Relaxed structures from a DFT study of Cl substituting for Ti at the metastable form of the coincidence interface of C54 TiSi2(001) with N-terminated TiN(111)

They can include metastable forms and reference structures, such as a clean host or a free molecule. Learned potentials proposed many of the starting structures, and made any amorphous part.

A periodic cell (ClN76Si80Ti96), relaxed in r2SCAN with the first 59 atoms held:
253
Lattice="11.873 4.1324 0 2.3153 12.3972 0 0.2345 0.0124 21.0248" pbc="T T T"
Ti 6.356 7.856 17.347
Ti 3.435 8.077 17.347
Ti 5.11 10.427 17.323
Ti 6.681 12.847 17.29
Ti 1.513 0.639 17.364
Ti 5.979 2.877 17.383
Ti 3.102 3.053 17.412
Ti 10.534 5.026 17.408
Ti 7.616 5.262 17.356
Ti 4.733 5.464 17.391
Ti 12.098 7.407 17.391
Ti 9.21 7.651 17.359
Ti 10.799 10.035 17.421
Ti 7.928 10.238 17.39
Ti 2.23 10.663 17.45
Ti 9.538 12.677 17.424
Ti 11.206 15.053 17.409
Ti 1.791 5.681 17.458
Ti 12.423 12.433 17.457
N 4.486 2.087 18.432
N 7.726 6.929 18.438
N 1.609 2.26 18.488
N 6.113 4.529 18.548
N 10.602 6.675 18.456
N 1.984 7.333 18.47
N 6.452 9.472 18.51
N 5.291 12.108 18.544
N 3.703 9.65 18.623
N 10.833 11.763 18.592
N 7.948 11.984 18.611
N 9.711 14.342 18.601
N 14.264 16.41 18.648
N 9.004 4.4 18.669
N 12.093 9.033 18.698
N 9.258 9.31 18.657
N 12.606 14.183 18.709
N 4.814 7.095 19.03
N 3.217 4.712 19.062
Si 6.618 12.36 19.894
Si 4.128 8.533 19.989
Ti 9.077 11.016 20.009
Ti 4.155 11.219 19.973
Si 8.97 5.514 20.142
Si 1.839 1.852 20.22
Ti 4.311 2.91 20.194
Si 4.253 5.746 20.193
Ti 6.744 7.011 20.166
Ti 11.431 7.12 20.215
Si 9.136 8.355 20.225
Si 6.536 9.832 20.239
Si 9.004 14.188 20.235
Ti 11.276 15.274 20.156
Si 6.627 4.293 20.251
Si 11.645 4.557 20.297
Si 11.561 9.672 20.328
Si 11.361 12.067 20.288
Si 13.204 13.62 20.29
Si 1.997 4.238 20.426
Ti 1.834 7.019 20.368
Ti 7.588 9.048 1.238
Ti 2.797 9.05 1.206
Si 7.56 11.791 1.205
Ti 5.252 13.237 1.18
Ti 9.944 13.185 1.236
Si 7.568 3.532 1.35
Ti 9.988 4.935 1.289
Ti 5.233 4.976 1.298
Si 5.198 7.696 1.298
Si 9.973 10.411 1.334
Si 5.21 10.557 1.27
Si 2.773 11.766 1.287
Si 12.349 14.664 1.346
Si 5.274 2.24 1.375
Si 0.556 2.251 1.424
Si 2.89 3.569 1.407
Si 2.919 6.32 1.375
Si 7.688 6.354 1.354
Si 9.954 7.63 1.401
Ti 12.401 9.07 1.458
Si 12.287 11.742 1.505
Si 5.3 6.372 3.444
Si 7.624 7.667 3.447
Ti 5.246 9.095 3.391
Si 2.89 10.461 3.439
Si 7.659 10.461 3.36
Si 5.166 11.835 3.362
Si 9.976 11.798 3.419
Ti 7.593 13.182 3.405
Si 10.016 14.581 3.434
Ti 0.51 0.785 3.464
Si 2.927 2.159 3.457
Si 5.239 3.554 3.458
Si 9.979 3.555 3.497
Ti 7.649 4.938 3.466
Ti 2.887 4.95 3.506
Si 10.058 6.316 3.496
Si 12.353 7.649 3.541
Si 2.833 7.7 3.456
Ti 10.025 9.058 3.489
Ti 12.36 13.22 3.489
Si 12.429 10.462 3.562
Si 6.473 8.396 5.523
Si 4.014 9.716 5.536
Si 8.765 9.746 5.54
Ti 6.404 11.124 5.465
Si 4.093 12.536 5.542
Si 8.793 12.476 5.508
Si 4.114 1.461 5.602
Ti 1.744 2.882 5.617
Ti 6.486 2.872 5.567
Si 4.134 4.263 5.597
Si 8.863 4.26 5.598
Si 6.418 5.588 5.584
Ti 4.066 7.018 5.609
Ti 8.836 6.989 5.644
Si 1.74 8.396 5.646
Ti 11.16 11.137 5.614
Si 11.145 13.856 5.606
Ti 13.554 15.252 5.641
Si 1.676 5.575 5.667
Si 11.236 5.603 5.672
Si 11.209 8.401 5.67
Si 1.817 1.456 7.641
Si 6.428 9.758 7.572
Ti 4.098 11.101 7.636
Si 9.131 13.727 7.552
Ti 4.075 2.881 7.737
Si 6.604 4.355 7.687
Si 3.979 5.542 7.69
Ti 6.395 7.013 7.68
Si 8.532 8.453 7.666
Ti 8.807 11.08 7.712
Si 6.446 12.358 7.701
Ti 11.251 15.261 7.745
Si 11.374 4.243 7.823
Si 8.897 5.514 7.822
Ti 1.727 6.948 7.78
Ti 11.207 7.027 7.814
Si 4.167 8.385 7.802
Si 11.379 9.752 7.75
Si 11.248 12.485 7.78
Si 13.445 13.845 7.848
Si 1.669 4.226 7.898
Cl 5.673 1.984 9.237
Si 9.75 9.231 9.444
Si 3.234 9.706 9.522
Si 7.999 6.887 9.551
Si 5.737 10.97 9.703
Si 5.645 8.08 9.806
Ti 3.69 12.838 9.878
Ti 10.373 5.037 10.028
Ti 5.038 5.418 10.008
Si 9.423 11.752 10.033
Ti 12.456 12.524 10.049
Si 1.773 5.766 10.119
Si 3.135 3.07 10.162
Si 12.042 7.43 10.163
Si 11.074 15.061 10.3
N 6.21 9.516 10.75
N 1.606 2.42 10.945
N 3.163 4.759 10.93
N 4.897 7.115 11.1
N 12.347 9.006 11.066
N 10.868 11.75 11.099
N 5.183 12.063 11.061
N 11.811 4.117 11.159
N 8.971 4.229 11.218
N 10.726 6.711 11.203
N 7.781 6.934 11.246
N 1.883 7.249 11.176
N 9.407 9.293 11.172
N 3.466 9.682 11.235
N 8.16 11.931 11.224
N 12.429 14.136 11.215
N 4.277 2.278 11.309
N 6.091 4.55 11.284
N 9.776 14.376 11.303
Ti 7.883 8.623 12.32
Ti 6.595 11.214 12.313
Ti 8.152 13.652 12.255
Ti 2.981 1.317 12.38
Ti 7.446 3.662 12.428
Ti 9.147 5.977 12.389
Ti 6.273 6.221 12.44
Ti 3.315 6.453 12.38
Ti 10.708 8.354 12.419
Ti 4.91 8.792 12.372
Ti 2.01 8.988 12.396
Ti 12.246 10.748 12.429
Ti 3.623 11.375 12.352
Ti 12.736 15.735 12.429
Ti 4.612 3.835 12.475
Ti 1.745 4.037 12.531
Ti 12.01 5.723 12.477
Ti 9.479 10.96 12.472
Ti 11.012 13.354 12.515
N 1.495 0.657 13.65
N 5.979 2.862 13.641
N 9.214 7.657 13.626
N 6.334 7.885 13.604
N 3.43 8.069 13.636
N 7.932 10.245 13.608
N 5.064 10.454 13.581
N 6.694 12.863 13.582
N 3.09 3.068 13.675
N 10.505 5.028 13.661
N 7.632 5.265 13.668
N 4.707 5.499 13.652
N 1.834 5.687 13.661
N 12.114 7.429 13.66
N 10.825 10.016 13.696
N 2.187 10.647 13.665
N 12.425 12.396 13.685
N 9.531 12.661 13.666
N 11.198 15.035 13.704
Ti 7.707 6.919 14.848
Ti 8.055 11.914 14.83
Ti 5.171 12.113 14.824
Ti 4.47 2.159 14.86
Ti 1.606 2.357 14.915
Ti 9.003 4.309 14.902
Ti 6.098 4.535 14.927
Ti 3.226 4.759 14.948
Ti 10.62 6.705 14.9
Ti 4.832 7.119 14.878
Ti 1.948 7.308 14.92
Ti 12.211 9.089 14.916
Ti 9.323 9.324 14.88
Ti 6.443 9.505 14.854
Ti 3.573 9.728 14.871
Ti 12.578 14.065 14.939
Ti 9.675 14.324 14.905
Ti 14.193 16.462 14.915
Ti 10.947 11.691 14.967
N 2.989 1.404 16.104
N 7.503 3.582 16.144
N 11.996 5.738 16.139
N 9.121 5.977 16.138
N 6.208 6.188 16.139
N 10.713 8.386 16.145
N 7.819 8.585 16.107
N 4.959 8.777 16.095
N 6.57 11.172 16.066
N 3.702 11.373 16.139
N 8.178 13.595 16.105
N 4.596 3.81 16.157
N 1.727 4.02 16.166
N 3.331 6.397 16.178
N 2.07 8.996 16.168
N 12.322 10.752 16.201
N 9.419 10.988 16.169
N 11.054 13.379 16.176
N 12.705 15.741 16.171

A periodic cell (ClN76Si80Ti96), relaxed in r2SCAN with the first 59 atoms held:
253
Lattice="11.873 4.1324 0 2.3153 12.3972 0 0.2345 0.0124 21.0248" pbc="T T T"
Ti 6.356 7.856 17.347
Ti 3.435 8.077 17.347
Ti 5.11 10.427 17.323
Ti 6.681 12.847 17.29
Ti 1.513 0.639 17.364
Ti 5.979 2.877 17.383
Ti 3.102 3.053 17.412
Ti 10.534 5.026 17.408
Ti 7.616 5.262 17.356
Ti 4.733 5.464 17.391
Ti 12.098 7.407 17.391
Ti 9.21 7.651 17.359
Ti 10.799 10.035 17.421
Ti 7.928 10.238 17.39
Ti 2.23 10.663 17.45
Ti 9.538 12.677 17.424
Ti 11.206 15.053 17.409
Ti 1.791 5.681 17.458
Ti 12.423 12.433 17.457
N 4.486 2.087 18.432
N 7.726 6.929 18.438
N 1.609 2.26 18.488
N 6.113 4.529 18.548
N 10.602 6.675 18.456
N 1.984 7.333 18.47
N 6.452 9.472 18.51
N 5.291 12.108 18.544
N 3.703 9.65 18.623
N 10.833 11.763 18.592
N 7.948 11.984 18.611
N 9.711 14.342 18.601
N 14.264 16.41 18.648
N 9.004 4.4 18.669
N 12.093 9.033 18.698
N 9.258 9.31 18.657
N 12.606 14.183 18.709
N 4.814 7.095 19.03
N 3.217 4.712 19.062
Si 6.618 12.36 19.894
Si 4.128 8.533 19.989
Ti 9.077 11.016 20.009
Ti 4.155 11.219 19.973
Si 8.97 5.514 20.142
Si 1.839 1.852 20.22
Ti 4.311 2.91 20.194
Si 4.253 5.746 20.193
Ti 6.744 7.011 20.166
Ti 11.431 7.12 20.215
Si 9.136 8.355 20.225
Si 6.536 9.832 20.239
Si 9.004 14.188 20.235
Ti 11.276 15.274 20.156
Si 6.627 4.293 20.251
Si 11.645 4.557 20.297
Si 11.561 9.672 20.328
Si 11.361 12.067 20.288
Si 13.204 13.62 20.29
Si 1.997 4.238 20.426
Ti 1.834 7.019 20.368
Ti 2.799 9.082 1.192
Ti 7.592 9.08 1.245
Si 7.555 11.815 1.211
Ti 9.949 13.211 1.243
Ti 5.247 13.261 1.193
Ti 5.234 5.006 1.29
Ti 9.99 4.965 1.292
Si 5.2 7.727 1.303
Si 9.976 10.448 1.339
Si 5.216 10.584 1.28
Si 2.773 11.792 1.286
Si 12.352 14.7 1.328
Si 0.557 2.283 1.425
Si 5.272 2.256 1.376
Si 2.892 3.602 1.415
Si 7.563 3.558 1.36
Si 2.922 6.332 1.364
Si 7.686 6.38 1.365
Si 9.956 7.675 1.395
Ti 12.401 9.098 1.459
Si 12.288 11.756 1.512
Si 5.232 3.587 3.437
Si 5.281 6.389 3.438
Si 2.806 7.736 3.4
Ti 5.19 9.131 3.419
Si 2.842 10.493 3.433
Si 7.622 10.508 3.38
Si 9.919 11.837 3.445
Si 5.129 11.86 3.384
Ti 7.563 13.213 3.417
Si 9.995 14.616 3.448
Ti 0.473 0.824 3.46
Si 2.88 2.203 3.458
Si 9.948 3.58 3.502
Ti 2.838 5 3.525
Ti 7.626 4.968 3.49
Si 10.015 6.363 3.477
Si 7.599 7.714 3.453
Si 12.336 7.7 3.545
Ti 9.998 9.11 3.498
Ti 12.306 13.271 3.455
Si 12.388 10.495 3.588
Ti 4.096 7.098 5.546
Si 1.73 8.378 5.478
Si 6.468 8.468 5.52
Ti 6.402 11.238 5.507
Si 4.064 12.648 5.545
Si 4.074 1.552 5.568
Ti 6.446 2.939 5.558
Ti 1.734 3.003 5.639
Si 4.127 4.29 5.554
Si 8.862 4.289 5.63
Si 6.382 5.625 5.619
Si 11.158 5.694 5.616
Ti 8.795 7.028 5.634
Si 11.18 8.442 5.639
Si 3.891 9.764 5.575
Si 8.758 9.836 5.551
Ti 11.107 11.223 5.643
Si 8.813 12.636 5.597
Si 11.136 13.901 5.666
Ti 13.543 15.317 5.667
Si 1.699 5.832 5.818
Si 3.967 5.573 7.558
Si 8.552 8.5 7.636
Si 6.47 9.858 7.575
Ti 4.133 11.227 7.621
Si 1.831 1.601 7.665
Ti 4.062 2.968 7.721
Si 11.482 4.549 7.743
Ti 6.345 7.072 7.691
Si 11.415 9.751 7.674
Ti 8.72 11.118 7.749
Si 8.641 13.997 7.742
Si 6.437 4.319 7.833
Si 8.799 5.559 7.824
Ti 11.173 7.126 7.82
Si 4.381 8.646 7.813
Si 6.467 12.598 7.753
Ti 11.071 15.329 7.816
Si 10.738 12.753 7.89
Si 1.645 4.34 8.06
Cl 1.918 7.843 8.249
Si 13.451 14.637 8.18
Si 8.015 6.967 9.538
Si 9.76 9.233 9.458
Si 3.424 10.026 9.586
Si 5.904 11.033 9.708
Ti 1.462 0.489 9.898
Ti 4.977 5.422 9.894
Si 5.681 8.089 9.864
Ti 10.414 5.022 10.013
Si 9.456 11.754 10.03
Ti 6.042 2.843 10.065
Si 3.216 3.046 10.101
Ti 12.383 12.513 10.054
Si 1.786 5.575 10.194
Si 12.046 7.394 10.181
Si 11.166 15.087 10.292
N 6.248 9.523 10.788
N 1.661 2.414 10.949
N 3.195 4.701 10.969
N 11.851 4.106 11.135
N 4.896 7.119 11.106
N 1.843 7.154 11.054
N 12.322 8.954 11.12
N 10.873 11.719 11.114
N 5.246 12.08 11.075
N 4.446 2.204 11.157
N 9.006 4.218 11.241
N 6.128 4.493 11.179
N 10.738 6.684 11.209
N 7.796 6.915 11.235
N 9.421 9.265 11.193
N 3.476 9.671 11.24
N 8.177 11.909 11.217
N 12.427 14.115 11.203
N 9.751 14.357 11.205
Ti 7.884 8.594 12.331
Ti 6.615 11.191 12.332
Ti 3.665 11.393 12.349
Ti 3.061 1.339 12.366
Ti 9.16 5.951 12.38
Ti 6.261 6.145 12.382
Ti 3.329 6.432 12.358
Ti 10.715 8.331 12.434
Ti 4.925 8.784 12.395
Ti 2.009 8.956 12.368
Ti 12.261 10.741 12.436
Ti 8.177 13.576 12.351
Ti 12.774 15.727 12.424
Ti 7.475 3.646 12.456
Ti 4.616 3.826 12.48
Ti 1.761 3.991 12.54
Ti 12.038 5.702 12.48
Ti 9.489 10.935 12.474
Ti 10.983 13.369 12.506
N 1.532 0.648 13.637
N 4.723 5.483 13.637
N 1.843 5.674 13.647
N 9.221 7.633 13.629
N 6.346 7.854 13.592
N 3.433 8.051 13.616
N 7.943 10.223 13.618
N 5.076 10.44 13.587
N 6.702 12.839 13.615
N 5.998 2.852 13.654
N 3.122 3.041 13.662
N 10.525 5.012 13.655
N 7.643 5.26 13.669
N 12.128 7.411 13.67
N 10.836 9.996 13.699
N 2.205 10.631 13.653
N 12.424 12.39 13.663
N 9.551 12.633 13.692
N 11.206 15.03 13.697
Ti 7.712 6.912 14.848
Ti 8.069 11.895 14.841
Ti 5.178 12.091 14.827
Ti 4.49 2.153 14.87
Ti 1.627 2.336 14.906
Ti 9.022 4.292 14.9
Ti 6.112 4.527 14.931
Ti 3.24 4.742 14.918
Ti 10.636 6.69 14.903
Ti 4.842 7.105 14.851
Ti 1.96 7.3 14.925
Ti 12.224 9.079 14.922
Ti 9.333 9.305 14.884
Ti 6.452 9.502 14.87
Ti 3.576 9.711 14.867
Ti 12.584 14.051 14.928
Ti 9.691 14.31 14.925
Ti 14.199 16.451 14.922
Ti 10.96 11.678 14.963
N 2.998 1.397 16.105
N 7.509 3.578 16.144
N 12.008 5.729 16.138
N 9.124 5.968 16.134
N 6.209 6.182 16.134
N 10.72 8.378 16.147
N 7.825 8.574 16.106
N 4.96 8.764 16.09
N 6.577 11.167 16.071
N 3.708 11.366 16.138
N 8.185 13.589 16.11
N 4.602 3.806 16.154
N 1.738 4.013 16.164
N 3.337 6.388 16.171
N 2.074 8.99 16.163
N 12.33 10.746 16.199
N 9.427 10.982 16.172
N 11.061 13.371 16.178
N 12.713 15.732 16.17

A periodic cell (ClN76Si80Ti96), relaxed in r2SCAN with the first 59 atoms held:
253
Lattice="11.873 4.1324 0 2.3153 12.3972 0 0.2345 0.0124 21.0248" pbc="T T T"
Ti 6.356 7.856 17.347
Ti 3.435 8.077 17.347
Ti 5.11 10.427 17.323
Ti 6.681 12.847 17.29
Ti 1.513 0.639 17.364
Ti 5.979 2.877 17.383
Ti 3.102 3.053 17.412
Ti 10.534 5.026 17.408
Ti 7.616 5.262 17.356
Ti 4.733 5.464 17.391
Ti 12.098 7.407 17.391
Ti 9.21 7.651 17.359
Ti 10.799 10.035 17.421
Ti 7.928 10.238 17.39
Ti 2.23 10.663 17.45
Ti 9.538 12.677 17.424
Ti 11.206 15.053 17.409
Ti 1.791 5.681 17.458
Ti 12.423 12.433 17.457
N 4.486 2.087 18.432
N 7.726 6.929 18.438
N 1.609 2.26 18.488
N 6.113 4.529 18.548
N 10.602 6.675 18.456
N 1.984 7.333 18.47
N 6.452 9.472 18.51
N 5.291 12.108 18.544
N 3.703 9.65 18.623
N 10.833 11.763 18.592
N 7.948 11.984 18.611
N 9.711 14.342 18.601
N 14.264 16.41 18.648
N 9.004 4.4 18.669
N 12.093 9.033 18.698
N 9.258 9.31 18.657
N 12.606 14.183 18.709
N 4.814 7.095 19.03
N 3.217 4.712 19.062
Si 6.618 12.36 19.894
Si 4.128 8.533 19.989
Ti 9.077 11.016 20.009
Ti 4.155 11.219 19.973
Si 8.97 5.514 20.142
Si 1.839 1.852 20.22
Ti 4.311 2.91 20.194
Si 4.253 5.746 20.193
Ti 6.744 7.011 20.166
Ti 11.431 7.12 20.215
Si 9.136 8.355 20.225
Si 6.536 9.832 20.239
Si 9.004 14.188 20.235
Ti 11.276 15.274 20.156
Si 6.627 4.293 20.251
Si 11.645 4.557 20.297
Si 11.561 9.672 20.328
Si 11.361 12.067 20.288
Si 13.204 13.62 20.29
Si 1.997 4.238 20.426
Ti 1.834 7.019 20.368
Ti 2.793 9.05 1.206
Ti 7.589 9.054 1.24
Si 7.56 11.788 1.21
Ti 5.25 13.239 1.177
Ti 9.943 13.187 1.245
Ti 9.985 4.933 1.285
Ti 5.233 4.981 1.293
Si 5.195 7.696 1.298
Si 9.978 10.425 1.337
Si 5.206 10.558 1.268
Si 2.769 11.764 1.283
Si 12.345 14.662 1.346
Si 0.55 2.248 1.412
Si 5.274 2.236 1.375
Si 7.564 3.54 1.357
Si 2.893 3.581 1.404
Si 2.919 6.318 1.374
Si 7.685 6.353 1.363
Si 9.954 7.628 1.403
Ti 12.4 9.081 1.449
Si 12.281 11.753 1.508
Ti 0.501 0.785 3.449
Si 2.915 2.158 3.434
Si 5.247 3.559 3.449
Si 5.298 6.361 3.443
Si 2.8 7.698 3.448
Si 7.626 7.684 3.445
Ti 5.228 9.096 3.385
Si 2.883 10.467 3.426
Si 7.657 10.476 3.375
Si 5.18 11.833 3.36
Ti 7.602 13.183 3.407
Si 10.011 14.593 3.438
Si 9.982 3.564 3.502
Ti 7.655 4.944 3.494
Ti 2.849 4.953 3.516
Si 10.065 6.307 3.507
Si 12.346 7.649 3.511
Ti 10.003 9.066 3.478
Si 9.947 11.795 3.463
Ti 12.348 13.229 3.498
Si 12.386 10.47 3.567
Si 4.099 1.486 5.549
Si 6.473 8.417 5.508
Si 4.01 9.737 5.523
Ti 6.428 11.173 5.493
Si 4.065 12.498 5.501
Ti 1.776 2.888 5.591
Ti 6.467 2.892 5.574
Si 4.134 4.267 5.556
Si 8.913 4.273 5.626
Si 6.419 5.591 5.611
Ti 8.801 7.013 5.627
Ti 4.072 7.065 5.561
Si 11.213 8.297 5.577
Si 1.733 8.419 5.646
Si 8.773 9.786 5.572
Si 8.841 12.604 5.605
Si 11.114 13.886 5.612
Ti 13.562 15.274 5.637
Si 1.518 5.531 5.702
Si 11.247 5.688 5.729
Ti 11.141 11.119 5.684
Si 1.988 1.304 7.576
Si 4.166 5.652 7.576
Si 6.417 9.748 7.555
Ti 4.148 11.096 7.633
Ti 4.084 2.904 7.705
Ti 6.378 7.035 7.677
Si 8.517 8.495 7.704
Ti 8.724 11.172 7.744
Si 6.497 12.546 7.747
Si 11.417 4.226 7.805
Si 6.525 4.277 7.849
Si 2.13 4.464 7.848
Si 8.79 5.521 7.794
Ti 1.782 6.987 7.783
Si 4.162 8.418 7.788
Si 11.018 12.722 7.759
Si 8.735 13.928 7.822
Si 13.415 13.87 7.831
Ti 11.147 15.275 7.794
Si 11.289 10.431 8.196
Cl 11.605 7.524 8.418
Si 8.001 6.903 9.544
Si 9.453 9.591 9.536
Si 3.218 9.71 9.515
Si 5.822 10.97 9.7
Si 5.636 8.08 9.817
Ti 4.983 5.439 9.916
Ti 3.752 12.759 9.884
Ti 10.37 5.001 10.013
Si 9.337 12.057 10.033
Ti 12.411 12.507 10.006
Ti 6.019 2.836 10.067
Si 3.236 3.102 10.065
Si 1.804 5.802 10.094
Si 11.187 15.069 10.284
Si 12.106 7.454 10.389
N 1.662 2.417 10.819
N 6.228 9.504 10.756
N 3.169 4.75 10.921
N 12.365 9.032 11.032
N 10.747 6.709 11.13
N 4.892 7.124 11.11
N 10.815 11.803 11.087
N 5.213 12.05 11.071
N 4.419 2.225 11.166
N 11.838 4.115 11.153
N 9 4.223 11.227
N 6.123 4.494 11.192
N 7.789 6.927 11.243
N 1.869 7.253 11.169
N 9.379 9.309 11.223
N 3.47 9.681 11.23
N 12.442 14.131 11.213
N 9.752 14.359 11.195
N 8.119 11.961 11.268
Ti 7.855 8.596 12.346
Ti 6.59 11.218 12.338
Ti 3.039 1.348 12.352
Ti 7.482 3.657 12.448
Ti 9.155 5.977 12.393
Ti 6.259 6.158 12.385
Ti 3.322 6.45 12.371
Ti 10.687 8.367 12.447
Ti 4.911 8.791 12.377
Ti 2.008 8.978 12.37
Ti 12.227 10.768 12.417
Ti 3.643 11.382 12.357
Ti 8.155 13.62 12.392
Ti 12.757 15.733 12.441
Ti 4.611 3.842 12.486
Ti 1.774 4.042 12.538
Ti 12.007 5.707 12.5
Ti 9.468 10.983 12.452
Ti 10.988 13.384 12.507
N 1.521 0.658 13.631
N 4.718 5.495 13.642
N 1.83 5.692 13.647
N 9.211 7.651 13.63
N 6.333 7.864 13.596
N 3.428 8.063 13.625
N 7.933 10.243 13.616
N 5.066 10.445 13.587
N 6.683 12.856 13.619
N 5.991 2.876 13.66
N 3.11 3.054 13.653
N 10.516 5.028 13.66
N 7.639 5.269 13.671
N 12.123 7.432 13.654
N 10.819 10.022 13.692
N 2.196 10.643 13.662
N 12.416 12.401 13.668
N 9.543 12.652 13.695
N 11.198 15.045 13.704
Ti 7.711 6.924 14.85
Ti 5.168 12.106 14.826
Ti 4.475 2.164 14.873
Ti 1.618 2.355 14.898
Ti 9.021 4.306 14.898
Ti 6.105 4.532 14.931
Ti 3.236 4.749 14.923
Ti 10.629 6.709 14.899
Ti 4.843 7.111 14.858
Ti 1.95 7.304 14.923
Ti 12.217 9.086 14.915
Ti 9.326 9.32 14.88
Ti 6.443 9.514 14.872
Ti 3.571 9.72 14.869
Ti 8.06 11.908 14.852
Ti 12.578 14.065 14.932
Ti 9.687 14.323 14.928
Ti 14.196 16.467 14.918
Ti 10.948 11.688 14.962
N 2.99 1.404 16.103
N 7.51 3.586 16.146
N 12.004 5.74 16.137
N 9.124 5.976 16.136
N 6.211 6.187 16.135
N 10.718 8.386 16.146
N 7.822 8.581 16.105
N 4.956 8.769 16.093
N 6.57 11.174 16.072
N 3.704 11.371 16.14
N 8.181 13.598 16.11
N 4.598 3.811 16.156
N 1.732 4.021 16.161
N 3.333 6.393 16.171
N 2.07 8.993 16.164
N 12.325 10.752 16.198
N 9.421 10.988 16.173
N 11.058 13.376 16.178
N 12.711 15.738 16.171
